Relaxed point defects in ScTi3Ni12 (P-6m2)

Each is one defect in a periodic cell, named by the atoms that it adds and removes. Nearby atoms may have rearranged, and its site needn't be the most stable one. Unless it was free, the lattice is the bulk crystal's, which may come from another functional.

One Sc vacancy (Ni48Sc3Ti12, net moment 4.4 μB), relaxed in r2SCAN:
63
Lattice="-5.0892 0 8.2762 -5.0892 0 -8.2762 5.0892 -8.8148 0" pbc="T T T"
Ni -1.243 -6.597 -6.231
Ti -2.547 -4.404 -6.214
Ni -3.838 -2.214 -6.155
Ti -5.089 -0.005 -6.21
Ni -1.227 -5.171 -4.155
Ti -2.545 -7.326 -4.138
Ni 0 -7.296 -4.144
Ni -3.862 -5.171 -4.121
Ti -5.089 -2.963 -4.092
Ni -2.545 -2.889 -4.138
Ni -6.404 -0.759 -4.128
Ni -3.774 -0.759 -4.128
Ni -2.557 -8.787 -2.108
Ni 2.557 -8.787 -2.108
Ni -1.298 -6.613 -2.109
Ni 1.298 -6.613 -2.109
Ti -2.542 -4.404 -2.062
Ni 0 -4.389 -2.123
Ni -6.348 -2.223 -2.097
Ni -3.831 -2.223 -2.097
Ni -1.252 -2.214 -2.121
Ti 0 -8.814 -2.049
Ni -3.846 -6.597 -2.045
Ni -5.089 -4.449 -2.031
Ni -3.818 -7.974 0
Ni -1.346 -8.036 0
Ni 1.346 -8.036 0
Ni 3.818 -7.974 0
Ni -2.636 -5.926 0
Sc 0 -5.877 0
Ni 2.636 -5.926 0
Ni -6.273 -3.72 0
Ni -3.905 -3.72 0
Ni -1.221 -3.643 0
Ni 1.221 -3.643 0
Sc -7.638 -1.465 0
Ni -5.089 -1.548 0
Sc -2.541 -1.465 0
Ni 0 -1.527 0
Ti 0 -8.814 2.049
Ni -3.846 -6.597 2.045
Ni -5.089 -4.449 2.031
Ni -2.557 -8.787 2.108
Ni 2.557 -8.787 2.108
Ni -1.298 -6.613 2.109
Ni 1.298 -6.613 2.109
Ti -2.542 -4.404 2.062
Ni 0 -4.389 2.123
Ni -6.348 -2.223 2.097
Ni -3.831 -2.223 2.097
Ni -1.252 -2.214 2.121
Ti -2.545 -7.326 4.138
Ni 0 -7.296 4.144
Ni -3.862 -5.171 4.121
Ti -5.089 -2.963 4.092
Ni -2.545 -2.889 4.138
Ni -6.404 -0.759 4.128
Ni -3.774 -0.759 4.128
Ni -1.227 -5.171 4.155
Ni -1.243 -6.597 6.231
Ti -2.547 -4.404 6.214
Ni -3.838 -2.214 6.155
Ti -5.089 -0.005 6.21

One Ti vacancy (Ni48Sc4Ti11, net moment 5.3 μB), relaxed in r2SCAN:
63
Lattice="-5.0892 0 8.2762 -5.0892 0 -8.2762 5.0892 -8.8148 0" pbc="T T T"
Ni -1.288 -6.627 -6.166
Ti -2.545 -4.406 -6.216
Ni -3.841 -2.212 -6.157
Ti -5.09 -0.002 -6.218
Ti -2.545 -7.346 -4.138
Ni 0.039 -7.299 -4.138
Ni -3.866 -5.173 -4.138
Ni -1.223 -5.173 -4.138
Ti -5.093 -2.943 -4.138
Ni -2.545 -2.886 -4.138
Ni -6.407 -0.761 -4.138
Ni -3.757 -0.73 -4.138
Ni 2.545 -8.752 -2.174
Ni 1.318 -6.635 -2.159
Ni -2.545 -8.798 -2.102
Ni -3.801 -6.627 -2.11
Ni -1.288 -6.627 -2.11
Ni -5.095 -4.39 -2.11
Ti -2.545 -4.406 -2.06
Ni 0.006 -4.39 -2.11
Ni -6.35 -2.211 -2.101
Ni -3.841 -2.212 -2.12
Ni -1.249 -2.212 -2.12
Ti -5.09 -0.002 -2.058
Ni -3.762 -8.046 0.013
Ni -1.327 -8.046 0.013
Ni 1.327 -8.046 -0.013
Ni 3.762 -8.046 -0.013
Sc -5.089 -5.894 0
Ni -2.545 -5.936 0.007
Sc 0 -5.894 0
Ni 2.545 -5.936 -0.007
Ni -6.309 -3.642 0.005
Ni -3.87 -3.642 -0.005
Ni -1.219 -3.642 -0.005
Ni 1.219 -3.642 0.005
Ni -5.089 -1.53 0
Ni 0 -1.53 0
Sc -7.634 -1.448 0.042
Sc -2.545 -1.448 -0.042
Ni 2.545 -8.798 2.102
Ni 1.288 -6.627 2.11
Ni -5.083 -4.39 2.11
Ti -2.545 -4.404 2.055
Ni -0.006 -4.39 2.11
Ni -6.338 -2.212 2.12
Ni -3.828 -2.211 2.101
Ni -1.261 -2.211 2.101
Ti -5.089 -0.002 2.058
Ni -2.545 -8.752 2.174
Ni -3.772 -6.635 2.159
Ni -1.318 -6.635 2.159
Ni -0.039 -7.299 4.138
Ni -3.84 -5.202 4.138
Ni -1.249 -5.202 4.138
Ti -5.085 -2.943 4.138
Ni -2.545 -2.887 4.138
Ni -3.771 -0.761 4.138
Ni -6.422 -0.73 4.138
Ni -1.318 -6.635 6.117
Ti -2.545 -4.404 6.221
Ni -3.828 -2.211 6.175
Ti -5.089 -0.002 6.218

One Ni vacancy (Ni47Sc4Ti12), relaxed in r2SCAN:
63
Lattice="-5.0892 0 8.2762 -5.0892 0 -8.2762 5.0892 -8.8148 0" pbc="T T T"
Ni -1.297 -6.619 -6.17
Ti -2.547 -4.404 -6.228
Ni -3.813 -2.204 -6.184
Ti -5.087 -0.001 -6.226
Ti -2.556 -7.344 -4.163
Ni -0.006 -7.302 -4.138
Ni -3.859 -5.168 -4.145
Ni -1.232 -5.156 -4.15
Ti -5.081 -2.941 -4.148
Ni -2.541 -2.887 -4.142
Ni -6.404 -0.757 -4.142
Ni -3.793 -0.76 -4.12
Ni -2.554 -8.778 -2.151
Ni 2.539 -8.805 -2.104
Ni -3.797 -6.623 -2.111
Ni -1.313 -6.625 -2.148
Ni 1.264 -6.63 -2.093
Ni -5.089 -4.381 -2.111
Ti -2.542 -4.409 -2.056
Ni 0.002 -4.409 -2.09
Ni -6.342 -2.192 -2.102
Ni -3.828 -2.211 -2.108
Ni -1.242 -2.221 -2.11
Ti -0.01 -8.811 -2.044
Ni 1.368 -8.072 0
Ni 3.782 -8.052 0
Ni -3.747 -8.019 0
Ni -2.566 -5.961 0
Sc -0.098 -6.018 0
Sc -5.11 -5.864 0
Ni 2.512 -5.935 0
Ni -3.857 -3.658 0
Ni -1.195 -3.674 0
Ni -6.323 -3.616 0
Ni 1.232 -3.65 0
Ni -5.047 -1.558 0
Sc -2.511 -1.492 0
Ni 0.04 -1.535 0
Sc -7.558 -1.322 0
Ti -0.01 -8.811 2.044
Ni 2.539 -8.805 2.104
Ni -3.797 -6.623 2.111
Ni -1.313 -6.625 2.148
Ni 1.264 -6.63 2.093
Ni -5.089 -4.381 2.111
Ti -2.542 -4.409 2.056
Ni 0.002 -4.409 2.09
Ni -6.342 -2.192 2.102
Ni -3.828 -2.211 2.108
Ni -1.242 -2.221 2.11
Ni -2.554 -8.778 2.151
Ni -0.006 -7.302 4.138
Ni -3.859 -5.168 4.145
Ni -1.232 -5.156 4.15
Ti -5.081 -2.941 4.148
Ni -2.541 -2.887 4.142
Ni -6.404 -0.757 4.142
Ni -3.793 -0.76 4.12
Ti -2.556 -7.344 4.163
Ni -1.297 -6.619 6.17
Ti -2.547 -4.404 6.228
Ni -3.813 -2.204 6.184
Ti -5.087 -0.001 6.226
